Relaxed crystal structures

KNaTa2S4 (P-3m1), relaxed in r2SCAN:
{"group": "P-3m1", "cell": {"a": 3.413, "c": 14.878}, "sites": [["Na", "1a", 0, 0, 0], ["K", "1b", 0, 0, 0.5], ["Ta", "2c", 0, 0, 0.2377], ["S", "2d", "1/3", "2/3", 0.1336], ["S", "2d", "1/3", "2/3", 0.3412]]}

NaTaW2S6 (P-62m), relaxed in r2SCAN:
{"group": "P-62m", "cell": {"a": 5.61, "c": 7.486}, "sites": [["Na", "1b", 0, 0, 0.5], ["Ta", "1a", 0, 0, 0], ["W", "2c", "1/3", "2/3", 0], ["S", "6i", 0.34, 0, 0.2078]]}

RbNaNb2S4 (P-3m1), relaxed in r2SCAN:
{"group": "P-3m1", "cell": {"a": 3.452, "c": 15.143}, "sites": [["Na", "1a", 0, 0, 0], ["Rb", "1b", 0, 0, 0.5], ["Nb", "2c", 0, 0, 0.2325], ["S", "2d", "1/3", "2/3", 0.1305], ["S", "2d", "1/3", "2/3", 0.3339]]}

Na2TaNbS4 (P-6m2), relaxed in r2SCAN:
{"group": "P-6m2", "cell": {"a": 3.403, "c": 14.165}, "sites": [["Nb", "1a", 0, 0, 0], ["Ta", "1b", 0, 0, 0.5], ["Na", "2g", 0, 0, 0.2501], ["S", "2h", "1/3", "2/3", 0.1099], ["S", "2i", "2/3", "1/3", 0.3906]]}

Na2TaNbS4 (Pmma), relaxed in r2SCAN:
{"group": "Pmma", "cell": {"a": 14.163, "b": 3.404, "c": 5.898}, "sites": [["Na", "2a", 0, 0, 0], ["Na", "2d", 0, 0.5, 0.5], ["Ta", "2e", 0.25, 0, 0.0016], ["Nb", "2f", 0.25, 0.5, 0.4985], ["S", "4i", 0.14, 0, 0.3315], ["S", "4j", 0.1407, 0.5, 0.8352]]}
